Relaxed structures from a DFT study of interstitial H in LaAlO3 (R-3c)

They can include metastable forms, forms that only their symmetry keeps from distorting, and reference structures, such as a clean host or a free molecule. Many lattices were held, and may come from another functional. Learned potentials proposed many of the starting structures, and made any amorphous part.

A supercell with the defect (16 Al, 1 H, 16 La and 48 O atoms, charge +1), relaxed in r2SCAN:
81
Lattice="0 -6.1994 8.7408 -5.3688 3.0997 8.7408 -5.3688 -3.0997 -8.7408" pbc="T T T"
La -5.345 -3.095 -5.466
Al -5.381 -6.181 -4.341
O -5.289 -4.525 -3.442
O -6.751 -2.27 -3.207
O -4.052 -2.159 -3.192
Al -5.378 -3.116 -2.184
O -6.694 -4.092 -1.188
O -3.99 -3.946 -1.164
La -2.685 -1.583 -1.089
La -8.056 -1.53 -1.096
La -5.21 -6.199 -1.049
O -5.447 -1.681 -0.935
Al -8.053 -4.578 0.048
Al -5.365 -0.005 -0.008
Al -0.007 -0.001 -0.003
O -5.35 -7.645 0.947
O -7.993 -2.959 0.935
O -2.636 -3.007 0.964
La -5.369 -3.094 1.104
O -6.743 -5.336 1.185
O -4.045 -5.29 1.156
O -9.413 -0.691 1.172
O -4.043 -0.717 1.154
O -1.355 -0.65 1.172
O -6.726 -0.61 1.18
Al -5.373 -6.196 2.188
Al -2.685 -1.555 2.176
Al -8.053 -1.545 2.187
O -6.685 -7.109 3.216
O -4.003 -7.056 3.188
La -2.694 -4.642 3.249
O -9.38 -2.484 3.191
O -4.003 -2.453 3.214
O -6.688 -2.396 3.2
O -1.341 -2.386 3.237
La -8.053 -4.638 3.288
La -5.388 0.003 3.267
O -5.394 -4.752 3.426
O -8.102 -0.112 3.433
O -2.737 -0.065 3.376
Al -8.057 -7.726 4.367
Al -5.365 -3.105 4.377
Al -8.051 1.544 4.363
O -8.014 -6.097 5.326
O -2.612 -6.099 5.258
O -5.328 -1.447 5.319
La -2.722 -1.451 5.37
La -5.391 -6.218 5.451
O -6.739 -3.731 5.532
La -8.046 -1.542 5.452
O -6.734 0.844 5.542
O -4.048 0.911 5.521
O -9.422 -3.8 5.551
O -4.051 -3.815 5.567
O -1.407 -3.638 5.677
Al -2.721 -4.786 6.499
Al -8.043 -4.655 6.551
Al -5.366 0 6.561
H -2.133 -3.001 7.101
O -4.008 -5.611 7.545
O -9.379 -5.547 7.579
O -6.687 -5.497 7.569
O -1.351 -5.519 7.567
La -5.407 -3.091 7.635
O -6.683 -0.912 7.581
O -3.992 -0.85 7.568
O -8.068 -3.201 7.797
O -2.752 -3.203 7.834
O -5.395 1.447 7.793
Al -8.031 -1.54 8.751
O -5.289 -4.536 9.667
La -5.37 0.016 9.846
La -8.038 -4.663 9.851
La -2.67 -4.698 9.894
O -6.726 -2.253 9.915
O -4.047 -2.15 9.918
Al -5.365 -3.093 10.926
O -6.681 -4.048 11.921
O -4.001 -3.916 11.946
O -5.467 -1.649 12.214
La -5.358 -3.117 14.209

A supercell with the defect (16 Al, 1 H, 16 La and 48 O atoms, charge +1), relaxed in HSE06:
81
Lattice="0 -6.1994 8.7408 -5.3688 3.0997 8.7408 -5.3688 -3.0997 -8.7408" pbc="T T T"
La -5.339 -3.093 -5.468
Al -5.381 -6.182 -4.341
O -5.303 -4.505 -3.471
O -6.76 -2.25 -3.178
O -4.061 -2.139 -3.19
Al -5.379 -3.118 -2.184
O -6.686 -4.119 -1.191
O -3.979 -3.97 -1.194
La -5.2 -6.196 -1.056
La -2.689 -1.585 -1.091
La -8.059 -1.525 -1.101
O -5.436 -1.706 -0.905
Al -5.364 -0.005 -0.01
Al -8.056 -4.572 0.054
O -5.373 -7.622 0.914
O -2.647 -2.987 0.936
O -8.006 -2.93 0.9
La -5.373 -3.096 1.107
O -6.753 -5.301 1.222
O -4.055 -5.27 1.157
O -9.412 -0.655 1.193
O -4.042 -0.687 1.172
O -6.723 -0.59 1.193
O -1.353 -0.637 1.184
Al -5.375 -6.196 2.188
Al -2.685 -1.557 2.177
Al -8.052 -1.543 2.186
O -6.676 -7.131 3.213
O -3.994 -7.086 3.154
La -2.695 -4.639 3.24
O -9.381 -2.498 3.178
O -4.003 -2.468 3.203
O -6.688 -2.428 3.177
O -1.343 -2.416 3.22
La -8.058 -4.635 3.289
La -5.383 0.003 3.265
O -2.727 -0.083 3.401
O -5.374 -4.775 3.46
O -8.088 -0.134 3.464
Al -8.057 -7.727 4.369
Al -5.364 -3.105 4.377
Al -8.05 1.544 4.36
O -2.625 -6.076 5.219
O -8.024 -6.077 5.298
O -5.341 -1.424 5.286
La -2.718 -1.457 5.375
La -5.394 -6.221 5.452
O -6.737 -3.715 5.543
La -8.042 -1.544 5.453
O -4.054 0.929 5.527
O -9.416 -3.768 5.568
O -4.047 -3.78 5.591
O -6.74 0.874 5.569
O -1.406 -3.624 5.697
Al -2.72 -4.79 6.491
Al -8.041 -4.655 6.549
Al -5.364 0 6.561
H -2.144 -3.001 7.145
O -4.008 -5.635 7.525
O -1.355 -5.56 7.541
O -6.687 -5.527 7.548
O -3.984 -0.881 7.539
O -9.382 -5.559 7.566
La -5.402 -3.087 7.631
O -6.675 -0.931 7.575
O -8.058 -3.222 7.826
O -5.376 1.424 7.825
O -2.746 -3.225 7.877
Al -0.008 -6.2 8.737
Al -8.029 -1.54 8.75
O -5.295 -4.512 9.633
La -8.033 -4.664 9.852
La -2.666 -4.707 9.906
O -6.734 -2.228 9.941
O -4.057 -2.118 9.932
La -5.374 0.018 9.85
Al -5.364 -3.092 10.926
O -6.671 -4.07 11.912
O -3.993 -3.94 11.92
O -5.456 -1.67 12.247
La -5.362 -3.121 14.211

A supercell with the defect (16 Al, 1 H, 16 La and 48 O atoms, charge +1), relaxed in PBEsol:
81
Lattice="0 -6.1994 8.7408 -5.3688 3.0997 8.7408 -5.3688 -3.0997 -8.7408" pbc="T T T"
La -5.341 -3.091 -5.47
Al -5.381 -6.18 -4.339
O -5.299 -4.495 -3.482
O -6.748 -2.233 -3.182
O -4.05 -2.132 -3.171
Al -5.379 -3.116 -2.184
O -6.697 -4.119 -1.211
O -3.989 -3.981 -1.19
La -2.691 -1.585 -1.09
La -8.06 -1.524 -1.101
La -5.198 -6.189 -1.049
O -5.439 -1.712 -0.893
Al -8.053 -4.578 0.047
Al -5.366 -0.005 -0.008
Al -0.008 -0.001 -0.003
O -5.375 -7.616 0.905
O -2.645 -2.98 0.928
O -8.006 -2.925 0.888
La -5.375 -3.095 1.11
O -6.737 -5.285 1.216
O -4.043 -5.27 1.171
O -4.029 -0.67 1.168
O -9.398 -0.638 1.19
O -6.711 -0.59 1.211
O -1.339 -0.635 1.202
Al -5.374 -6.196 2.188
Al -2.685 -1.556 2.179
Al -8.053 -1.544 2.187
O -6.689 -7.13 3.196
O -4.008 -7.102 3.159
La -2.697 -4.637 3.237
O -9.395 -2.502 3.161
O -4.018 -2.468 3.187
O -6.703 -2.447 3.181
O -1.357 -2.433 3.228
La -8.057 -4.635 3.287
La -5.382 0.006 3.265
O -2.729 -0.088 3.41
O -5.374 -4.782 3.47
O -8.091 -0.142 3.476
Al -8.058 -7.727 4.369
Al -5.364 -3.104 4.377
Al -8.052 1.545 4.361
O -2.624 -6.064 5.206
O -8.024 -6.068 5.287
O -5.343 -1.414 5.274
La -2.721 -1.457 5.379
La -5.397 -6.223 5.453
La -8.042 -1.546 5.456
O -4.043 0.932 5.545
O -9.405 -3.75 5.566
O -4.034 -3.759 5.587
O -6.725 -3.713 5.56
O -6.729 0.892 5.567
O -1.394 -3.614 5.722
Al -2.725 -4.787 6.497
Al -8.043 -4.654 6.551
Al -5.365 0 6.562
H -2.115 -3.016 7.114
O -4.027 -5.635 7.51
O -1.37 -5.582 7.546
O -3.998 -0.9 7.542
O -9.396 -5.561 7.55
O -6.704 -5.544 7.554
La -5.397 -3.086 7.63
O -6.688 -0.933 7.558
O -8.056 -3.229 7.837
O -5.375 1.415 7.838
O -2.734 -3.235 7.876
Al -8.028 -1.54 8.75
O -5.296 -4.505 9.623
La -8.033 -4.666 9.853
La -2.668 -4.705 9.903
O -6.72 -2.21 9.938
O -4.042 -2.122 9.946
La -5.373 0.014 9.851
Al -5.365 -3.092 10.927
O -6.685 -4.073 11.896
O -4.007 -3.958 11.924
O -5.459 -1.678 12.26
La -5.364 -3.122 14.215

A supercell with the defect (16 Al, 1 H, 16 La and 48 O atoms, charge +1), relaxed in RPBE:
81
Lattice="0 -6.1994 8.7408 -5.3688 3.0997 8.7408 -5.3688 -3.0997 -8.7408" pbc="T T T"
La -5.342 -3.093 -5.468
Al -5.381 -6.183 -4.341
O -5.295 -4.503 -3.474
O -6.749 -2.245 -3.187
O -4.051 -2.138 -3.175
Al -5.379 -3.118 -2.184
O -6.698 -4.122 -1.207
O -3.991 -3.972 -1.184
La -5.204 -6.198 -1.053
La -2.688 -1.582 -1.091
La -8.059 -1.525 -1.101
O -5.444 -1.707 -0.901
Al -5.366 -0.005 -0.008
Al -0.007 -0.001 -0.003
Al -8.056 -4.575 0.051
O -5.368 -7.623 0.916
O -2.644 -2.987 0.935
O -8 -2.93 0.897
La -5.371 -3.096 1.107
O -6.742 -5.302 1.207
O -4.044 -5.275 1.167
O -9.403 -0.652 1.187
O -4.034 -0.683 1.164
O -6.716 -0.591 1.205
O -1.345 -0.639 1.191
Al -5.374 -6.196 2.188
Al -2.685 -1.556 2.177
Al -8.053 -1.544 2.187
O -6.686 -7.125 3.203
O -4.005 -7.09 3.166
La -2.695 -4.639 3.243
O -9.39 -2.501 3.167
O -4.013 -2.465 3.194
O -6.698 -2.434 3.185
O -1.351 -2.42 3.227
La -8.056 -4.637 3.289
La -5.383 0.005 3.266
O -2.729 -0.083 3.401
O -5.378 -4.775 3.459
O -8.095 -0.137 3.469
Al -8.057 -7.728 4.369
Al -5.364 -3.104 4.376
Al -8.051 1.544 4.362
O -2.62 -6.072 5.219
O -8.021 -6.077 5.298
O -5.341 -1.422 5.285
La -2.72 -1.46 5.375
La -5.392 -6.22 5.452
La -8.043 -1.545 5.455
O -4.046 0.926 5.538
O -9.408 -3.767 5.56
O -4.037 -3.771 5.581
O -6.728 -3.719 5.551
O -6.731 0.88 5.562
O -1.393 -3.625 5.698
Al -2.72 -4.781 6.497
Al -8.042 -4.655 6.55
Al -5.365 0 6.561
H -2.131 -2.987 7.138
O -4.019 -5.63 7.519
O -3.995 -0.889 7.547
O -9.389 -5.558 7.559
O -1.36 -5.558 7.552
O -6.696 -5.531 7.557
La -5.402 -3.087 7.631
O -6.686 -0.927 7.564
O -8.059 -3.222 7.825
O -5.38 1.424 7.826
O -2.749 -3.232 7.87
Al -8.03 -1.54 8.75
O -5.29 -4.511 9.632
La -5.374 0.015 9.849
La -8.036 -4.664 9.851
La -2.668 -4.705 9.903
O -6.723 -2.223 9.932
O -4.045 -2.125 9.94
Al -5.365 -3.092 10.926
O -6.683 -4.068 11.902
O -4.004 -3.946 11.929
O -5.461 -1.673 12.247
La -5.363 -3.119 14.212
